Relaxed crystal structures

U2NSe2 (Pmmn), relaxed in r2SCAN:
{"group": "Pmmn", "origin": 2, "cell": {"a": 3.846, "b": 4.015, "c": 14.363}, "sites": [["U", "2b", 0.25, 0.75, 0.0801], ["U", "2a", 0.25, 0.25, 0.3586], ["N", "2a", 0.25, 0.25, 0.0013], ["Se", "2b", 0.25, 0.75, 0.7997], ["Se", "2a", 0.25, 0.25, 0.5801]]}
